Relaxed structures from a DFT study of these cases:
- bis(ethylcyclopentadienyl)ruthenium adsorbed on bare amorphous Al2O3
- the reaction Ru(EtCp)2 → Ru(EtCp)* + EtCp* (Ru(EtCp)2 = bis(ethylcyclopentadienyl)ruthenium) on bare amorphous Al2O3

They can include metastable forms and reference structures, such as a clean host or a free molecule. Learned potentials proposed many of the starting structures, and made any amorphous part.

A slab (Al36C14H24O57Ru), relaxed in r2SCAN+rVV10 with the first 52 atoms held:
132
Lattice="10.3634 0 0 -0.0736 10.699 0 0 0 32.5" pbc="T T F"
H 0.559 4.656 6
H 9.607 0.713 6.198
H 5.632 10.403 6.731
O 0.467 5.129 6.828
O 9.748 10.666 6.761
H 9.216 6.821 7.071
O 5.081 10.394 7.52
H 5.85 3.325 7.611
H 1.074 0.032 7.696
O 8.667 6.339 7.703
O 9.895 2.857 7.856
O 7.309 9.059 7.923
O 7.394 1.112 8.008
O 5.21 2.731 8.013
O 2.407 3.369 8.13
Al 9.449 4.684 8.081
Al 1.776 5.05 8.104
O 2.843 6.349 8.106
Al 8.641 10.293 8.097
O 1.708 0.529 8.281
Al 1.059 2.227 8.485
Al 5.694 1.061 8.626
O 7.882 4.029 8.639
O 9.609 8.793 8.656
Al 8.473 2.212 8.85
Al 5.698 9.097 8.78
Al 8.071 7.672 8.858
O 3.776 9.044 9.201
Al 3.864 3.176 9.336
O 0.419 4.942 9.326
O 9.387 0.712 9.424
Al 3.141 7.388 9.432
O 4.031 1.361 9.509
O 6.329 7.542 9.528
Al 2.936 10.63 9.5
O 5.972 10.427 9.972
Al 6.879 4.149 10.114
O 0.801 2.328 10.245
O 5.134 4.168 10.174
Al 10.305 8.272 10.16
O 1.593 7.613 10.329
O 9.011 7.104 10.36
O 7.605 2.534 10.503
O 2.728 4.054 10.619
Al 0.226 0.58 10.739
O 4.096 6.629 10.674
Al 0.954 4.024 10.782
O 1.936 10.629 10.955
O 7.274 5.504 11.122
Al 5.875 6.843 11.183
O 9.971 9.604 11.252
Al 4.009 4.947 11.604
Al 5.9 10.127 11.682
Al 8.928 6.006 11.77
Al 8.113 1.887 12.012
O 10.099 4.569 11.986
Al 1.88 7.186 12.056
O 9.802 1.38 12.182
O 6.284 8.409 12.174
O 7.322 0.347 12.403
O 0.154 7.336 12.548
O 2.461 5.618 12.62
O 5.216 5.948 12.642
O 4.416 10.549 12.593
Al 2.515 10.374 12.674
O 4.503 3.503 12.759
O 2.618 8.517 12.943
Al 10.109 9.008 12.895
O 2.305 1.424 13.338
O 7.509 2.834 13.319
O 8.534 5.842 13.509
O 0.809 10.234 13.54
Al 0.465 1.28 13.646
Al 5.93 3.27 13.838
O 8.583 9.029 13.784
Al 3.455 2.611 13.882
Al 9.787 4.495 13.852
Al 6.914 8.391 13.852
Al 7.926 10.684 14.017
O 0.17 2.9 14.309
Al 4.887 0.042 14.366
Al 2.354 5.335 14.381
Al 5.12 6.068 14.36
O 4.979 1.812 14.566
O 6.407 9.984 14.62
O 0.649 5.522 14.739
O 9.168 0.926 14.847
Al 2.731 8.334 14.76
O 2.901 3.83 14.946
O 6.068 4.667 14.945
O 3.509 6.651 14.905
O 6.442 7.107 14.863
Al 7.702 5.689 15.126
O 3.59 9.791 15.098
O 8.676 4.168 15.371
Al 10.299 6.965 15.421
O 1.175 8.106 15.499
Al 9.259 2.559 15.552
H 6.971 1.936 16.106
O 8.776 6.746 16.108
H 1.04 3.343 16.305
H 1.756 0.657 16.393
H 8.128 10.334 16.918
C 7.338 1.707 17.099
H 3.692 2.055 17.145
H 4.039 0.326 17.31
C 0.688 3.088 17.303
C 7.899 0.459 17.544
C 1.942 0.806 17.46
C 3.419 1.143 17.68
H 1.624 10.555 17.941
C 1.084 1.899 18.005
H 9.971 4.938 17.965
Ru 9.224 2.133 18.149
C 7.066 2.512 18.246
H 6.626 3.497 18.229
C 0.038 3.979 18.22
H 8.761 8.541 18.338
H 3.63 1.293 18.743
H 10.147 9.564 18.705
C 7.982 0.491 18.961
C 9.278 9.068 19.142
C 7.474 1.766 19.387
C 0.671 2.068 19.359
C 0.038 3.347 19.495
C 8.372 10.074 19.842
H 9.635 8.319 19.85
H 0.811 1.341 20.147
H 7.479 9.559 20.219
H 7.424 2.104 20.412
H 9.975 3.75 20.401
H 8.868 10.496 20.722
